Relaxed point defects in Cs8Cd9Mg3Te4S12 (Pc)

Each is one defect in a periodic cell, named by the atoms that it adds and removes. Nearby atoms may have rearranged, and its site needn't be the most stable one. Unless it was free, the lattice is the bulk crystal's, which may come from another functional.

Na in place of one Cd atom (Cd17Cs16Mg6NaS24Te8, charge -1), loosely relaxed in r2SCAN+rVV10:
72
Lattice="0 -12.0747 0 -12.6447 0 0.0105 0.0249 0 -14.6096" pbc="T T T"
Cs -4.857 -4.886 -14.534
Cs -11.155 -4.734 -14.534
Cs -7.882 -7.589 -14.405
Cs -1.443 -7.564 -14.388
Te -4.888 -1.679 -12.691
S -7.535 -10.491 -12.586
Te -11.242 -1.533 -12.566
S -4.422 -7.777 -12.46
S -10.929 -7.676 -12.531
S -1.483 -10.47 -12.357
S -8.05 -4.458 -12.378
S -1.669 -4.465 -12.358
Cd -6.351 -12.06 -10.979
Na -9.517 -9.654 -11.019
Mg -3.199 -9.42 -11.003
Cd -12.52 -8.814 -10.957
Cd -6.288 -8.816 -11.045
Cd -9.613 -6.089 -11.04
Cd -3.244 -6.012 -11.009
Mg -6.38 -3.428 -10.926
Mg -0.042 -3.411 -10.883
Cd -9.425 -2.787 -10.904
Cd -3.106 -2.791 -10.92
Cd -0.163 -12.045 -10.802
S -4.841 -10.513 -9.57
S -10.945 -4.429 -9.527
S -4.652 -4.424 -9.545
S -7.593 -1.736 -9.497
S -1.333 -1.821 -9.416
S -11.422 -10.517 -9.326
Te -1.75 -7.619 -9.274
Te -7.972 -7.532 -9.301
Cs -10.99 -1.544 -7.465
Cs -4.636 -1.541 -7.507
Cs -8.038 -10.777 -7.442
Cs -1.725 -10.834 -7.35
Cs -11.137 -7.364 -7.316
Cs -4.839 -7.238 -7.242
Cs -1.453 -4.522 -7.13
Cs -7.863 -4.441 -7.138
Te -4.922 -10.469 -5.351
Te -11.236 -10.519 -5.285
S -10.857 -4.328 -5.189
S -4.438 -4.273 -5.168
S -8.051 -7.634 -5.062
S -7.722 -1.571 -5.13
S -1.481 -1.614 -5.056
S -1.696 -7.621 -5.043
Cd -9.614 -6.063 -3.745
Cd -3.255 -6.06 -3.716
Cd -12.609 -3.301 -3.688
Cd -6.251 -3.283 -3.711
Mg -3.211 -2.637 -3.703
Cd -9.531 -2.519 -3.673
Cd -6.389 -12.073 -3.58
Cd -9.438 -9.325 -3.579
Cd -3.123 -9.311 -3.603
Mg -6.392 -8.67 -3.608
Mg -0.053 -8.673 -3.586
Cd -0.148 -0.009 -3.558
S -4.664 -7.641 -2.259
S -4.864 -1.581 -2.257
S -10.967 -7.643 -2.226
S -7.615 -10.317 -2.146
S -1.321 -10.29 -2.126
S -11.295 -1.567 -2.145
Te -8.062 -4.473 -2
Te -1.772 -4.446 -1.952
Cs -11.003 -10.477 -0.089
Cs -4.651 -10.503 -0.117
Cs -8.052 -1.245 -0.052
Cs -1.715 -1.22 -0.032

Na in place of one Cd atom (Cd17Cs16Mg6NaS24Te8, charge +1), relaxed in r2SCAN+rVV10:
72
Lattice="0 -12.0747 0 -12.6447 0 0.0105 0.0249 0 -14.6096" pbc="T T T"
Cs -1.634 -1.331 -14.561
Cs -7.933 -7.65 -14.496
Cs -1.482 -7.648 -14.515
Cs -4.822 -4.945 -14.536
S -10.982 -8.001 -12.796
Te -5.007 -1.765 -12.628
S -7.586 -10.482 -12.464
S -4.312 -7.781 -12.467
Te -10.952 -1.678 -12.475
S -1.535 -10.645 -12.327
S -1.506 -4.418 -12.264
S -7.932 -5.069 -11.65
Cd -9.577 -9.564 -11.333
Cd 0.007 -8.914 -11.149
Cd -6.211 -8.727 -11.109
Na -10.786 -6.075 -11.064
Mg -3.184 -9.467 -10.977
Cd -3.104 -6.007 -11.017
Cd -12.595 -12.073 -10.86
Cd -3.038 -2.73 -10.924
Cd -6.366 -0.032 -10.872
Mg -6.242 -3.464 -10.683
Mg -0.003 -3.268 -10.709
Cd -9.421 -2.955 -10.517
Te -7.952 -6.847 -9.941
S -4.975 -10.381 -9.551
S -11.083 -10.418 -9.53
S -4.429 -4.432 -9.461
S -7.512 -1.8 -9.357
S -1.327 -1.616 -9.424
Te -1.626 -7.668 -9.305
S -11.077 -4.299 -9.18
Cs -8.073 -10.754 -7.473
Cs -4.569 -1.546 -7.412
Cs -1.707 -10.799 -7.328
Cs -4.842 -7.22 -7.31
Cs -11.068 -7.298 -7.236
Cs -11.059 -1.523 -7.248
Cs -1.496 -4.515 -7.126
Cs -7.85 -4.437 -6.937
Te -4.954 -10.434 -5.428
Te -11.262 -10.49 -5.298
S -8.059 -7.602 -5.131
S -1.726 -7.604 -5.084
S -10.847 -4.345 -5.107
S -4.511 -4.265 -5.127
S -7.758 -1.558 -5.059
S -1.507 -1.637 -5.069
Cd -3.153 -9.307 -3.662
Mg -6.394 -8.645 -3.667
Cd -9.59 -6.071 -3.688
Cd -3.301 -6.068 -3.736
Cd -0.014 -3.328 -3.696
Mg -3.239 -2.631 -3.685
Cd -6.358 -12.036 -3.613
Cd -9.437 -9.311 -3.626
Mg -0.088 -8.661 -3.617
Cd -6.27 -3.247 -3.618
Cd -9.555 -2.536 -3.611
Cd -0.18 -0.03 -3.587
S -4.681 -7.664 -2.273
S -7.608 -10.279 -2.19
S -1.369 -10.315 -2.184
S -10.974 -7.674 -2.246
S -4.861 -1.528 -2.231
S -11.36 -1.599 -2.13
Te -1.828 -4.461 -1.955
Te -8.067 -4.471 -1.893
Cs -11.07 -10.673 -0.3
Cs -4.596 -10.551 -0.17
Cs -7.994 -1.112 -0.205
Cs -11.29 -4.771 -0.044

Na in place of one Cd atom (Cd17Cs16Mg6NaS24Te8, atomic moments summing to 0.6 μB), relaxed in r2SCAN+rVV10:
72
Lattice="0 -12.0747 0 -12.6447 0 0.0105 0.0249 0 -14.6096" pbc="T T T"
Cs -1.635 -1.308 -14.578
Cs -1.496 -7.628 -14.483
Cs -4.863 -4.923 -14.486
Cs -7.907 -7.618 -14.408
S -10.985 -7.96 -12.759
Te -4.947 -1.699 -12.644
S -4.336 -7.807 -12.451
Te -11.031 -1.652 -12.493
S -7.646 -10.494 -12.444
S -1.51 -10.604 -12.346
S -1.563 -4.428 -12.279
S -7.951 -4.824 -11.929
Cd -9.516 -9.389 -11.165
Cd -12.617 -8.876 -11.099
Cd -6.195 -8.793 -11.053
Na -10.407 -6.019 -11.125
Mg -3.171 -9.485 -10.981
Cd -3.143 -6.014 -11.003
Cd 0.02 -12.064 -10.867
Cd -3.055 -2.732 -10.913
Cd -6.397 -0.036 -10.887
Mg -6.294 -3.453 -10.773
Mg -0.008 -3.307 -10.739
Cd -9.381 -2.998 -10.664
Te -8.006 -7.204 -9.69
S -4.898 -10.474 -9.552
S -11.137 -10.438 -9.505
S -4.491 -4.421 -9.487
S -7.544 -1.779 -9.38
S -1.324 -1.649 -9.419
Te -1.67 -7.673 -9.282
S -11.054 -4.312 -9.242
Cs -8.052 -10.655 -7.512
Cs -10.953 -1.504 -7.353
Cs -4.623 -1.544 -7.434
Cs -1.703 -10.818 -7.329
Cs -11.077 -7.317 -7.269
Cs -4.877 -7.232 -7.309
Cs -1.49 -4.506 -7.144
Cs -7.882 -4.46 -7.043
Te -4.957 -10.438 -5.396
Te -11.247 -10.505 -5.289
S -8.055 -7.606 -5.094
S -1.729 -7.613 -5.068
S -10.857 -4.338 -5.125
S -4.505 -4.276 -5.144
S -7.759 -1.559 -5.093
S -1.511 -1.633 -5.057
Cd -9.608 -6.067 -3.699
Cd -3.302 -6.069 -3.732
Cd -6.283 -3.26 -3.661
Cd -0.013 -3.327 -3.694
Mg -3.248 -2.637 -3.692
Cd -6.391 -12.046 -3.604
Cd -9.44 -9.31 -3.602
Cd -3.153 -9.308 -3.64
Mg -6.401 -8.651 -3.63
Mg -0.083 -8.67 -3.609
Cd -9.551 -2.532 -3.633
Cd -0.165 -0.032 -3.579
S -4.681 -7.657 -2.254
S -7.62 -10.292 -2.161
S -1.36 -10.319 -2.173
S -10.98 -7.666 -2.24
S -4.883 -1.546 -2.247
S -11.342 -1.601 -2.135
Te -1.836 -4.457 -1.95
Te -8.066 -4.479 -1.927
Cs -11.019 -10.653 -0.227
Cs -4.633 -10.544 -0.153
Cs -8.004 -1.184 -0.127
Cs -11.249 -4.772 0.009

Na in place of one Cd atom (Cd17Cs16Mg6NaS24Te8, charge +3), loosely relaxed in r2SCAN+rVV10:
72
Lattice="0 -12.0747 0 -12.6447 0 0.0105 0.0249 0 -14.6096" pbc="T T T"
Cs -7.831 -7.617 -14.546
Te -11.326 -1.52 -12.78
S -4.552 -7.825 -12.678
S -10.81 -7.677 -12.559
S -7.775 -10.624 -12.52
S -1.416 -10.319 -12.474
S -8.041 -4.31 -12.421
S -2.397 -3.938 -12.142
Te -3.272 -1.747 -11.435
Mg -3.177 -9.329 -11.189
Cd -6.258 -8.92 -11.157
Mg -0.163 -3.205 -11.19
Cd -12.619 -8.587 -11.059
Cd -9.636 -5.944 -11.103
Cd -12.619 -11.836 -11.046
Cd -9.528 -9.457 -11.04
Cd -3.995 -6.082 -11.022
Cd -9.586 -2.702 -10.998
Cd -6.753 -12.058 -10.769
Mg -6.694 -3.715 -10.564
S -4.728 -10.787 -9.954
S -11.235 -4.352 -9.756
S -1.601 -1.554 -9.687
S -11.306 -10.37 -9.494
Te -1.884 -7.338 -9.479
S -7.756 -1.803 -9.457
Te -7.963 -7.564 -9.448
S -5.062 -4.716 -9.26
Na -2.49 -4.188 -9.345
Cs -1.728 -10.625 -7.377
Cs -10.983 -1.586 -7.366
Cs -4.733 -1.598 -7.418
Cs -8.027 -10.722 -7.281
Cs -11.1 -7.356 -7.342
Cs -4.864 -7.326 -7.032
Cs -7.819 -4.62 -6.898
Cs -1.174 -4.744 -6.543
Te -11.217 -10.495 -5.373
Te -4.875 -10.568 -5.314
S -4.353 -4.283 -5.163
S -7.657 -1.607 -5.158
S -8.004 -7.709 -5.104
S -1.71 -7.641 -5.052
S -10.823 -4.346 -5.149
S -1.426 -1.63 -5.095
Cd -9.579 -6.144 -3.784
Cd -3.259 -6.083 -3.659
Cd -6.177 -3.294 -3.741
Mg -3.166 -2.615 -3.709
Cd -9.462 -2.529 -3.687
Cd -0.093 -12.062 -3.649
Cd -9.413 -9.382 -3.618
Cd -3.109 -9.334 -3.604
Mg -6.366 -8.728 -3.595
Mg -0.02 -8.68 -3.64
Cd -12.529 -3.233 -3.612
Cd -6.381 -0.053 -3.551
S -10.926 -7.684 -2.262
S -1.272 -10.304 -2.186
S -4.645 -7.68 -2.226
S -4.838 -1.622 -2.171
S -11.206 -1.504 -2.175
S -7.612 -10.369 -2.141
Te -7.998 -4.532 -2.102
Te -1.735 -4.429 -1.952
Cs -1.688 -1.077 -0.329
Cs -4.68 -10.576 -0.226
Cs -10.954 -10.462 -0.234
Cs -11.061 -4.786 -0.159
Cs -8.025 -1.333 -0.175
Cs -4.941 -4.717 -0.078
Cs -1.507 -7.604 -0.032

Na in place of one Cd atom (Cd17Cs16Mg6NaS24Te8, charge +2, atomic moments summing to 0.6 μB), loosely relaxed in r2SCAN+rVV10:
72
Lattice="0 -12.0747 0 -12.6447 0 0.0105 0.0249 0 -14.6096" pbc="T T T"
Cs -7.802 -7.611 -14.533
S -4.528 -7.806 -12.674
Te -11.348 -1.519 -12.717
S -7.767 -10.609 -12.57
S -10.768 -7.669 -12.581
S -1.396 -10.325 -12.509
S -7.944 -4.271 -12.411
S -2.51 -3.874 -12.105
Te -3.706 -1.747 -11.536
Mg -3.16 -9.341 -11.219
Cd -6.237 -8.925 -11.174
Cd -9.53 -9.494 -11.065
Cd -12.605 -8.596 -11.112
Cd -9.53 -5.944 -11.124
Mg -0.243 -3.147 -11.054
Cd -0.127 -11.913 -10.964
Cd -3.917 -6.036 -11.017
Cd -9.552 -2.736 -11.003
Cd -6.755 -12.073 -10.845
Mg -6.446 -3.454 -10.695
S -4.723 -10.819 -10.009
S -11.183 -4.41 -9.804
S -11.34 -10.359 -9.54
Te -1.871 -7.355 -9.5
S -7.753 -1.754 -9.45
S -1.401 -1.571 -9.488
Te -7.967 -7.648 -9.446
S -5.177 -4.803 -9.259
Na -2.735 -3.881 -9.334
Cs -1.713 -10.675 -7.416
Cs -11.096 -7.389 -7.436
Cs -11.026 -1.611 -7.446
Cs -4.743 -1.574 -7.426
Cs -8.046 -10.746 -7.304
Cs -4.803 -7.33 -7.025
Cs -7.842 -4.611 -6.976
Cs -1.177 -4.745 -6.662
Te -11.226 -10.513 -5.372
Te -4.868 -10.554 -5.342
S -7.64 -1.613 -5.164
S -8.009 -7.712 -5.106
S -10.804 -4.343 -5.143
S -4.327 -4.288 -5.134
S -1.704 -7.662 -5.027
S -1.413 -1.654 -5.046
Cd -9.57 -6.136 -3.782
Cd -6.174 -3.301 -3.733
Mg -3.149 -2.623 -3.666
Cd -9.45 -2.532 -3.703
Cd -9.421 -9.378 -3.62
Cd -3.097 -9.371 -3.605
Mg -6.361 -8.732 -3.623
Mg -0.009 -8.712 -3.638
Cd -3.228 -6.085 -3.63
Cd -12.513 -3.254 -3.591
Cd -6.362 -0.055 -3.57
Cd -0.069 -0.018 -3.622
S -10.929 -7.684 -2.271
S -7.601 -10.368 -2.169
S -1.266 -10.337 -2.177
S -4.641 -7.702 -2.245
S -4.838 -1.616 -2.181
S -11.178 -1.522 -2.165
Te -7.994 -4.53 -2.086
Te -1.706 -4.431 -1.908
Cs -4.684 -10.619 -0.173
Cs -10.958 -10.46 -0.177
Cs -8.071 -1.315 -0.17
Cs -1.734 -1.128 -0.184
Cs -11.05 -4.766 -0.056
Cs -1.516 -7.622 -0.025
Cs -4.937 -4.674 -0.017
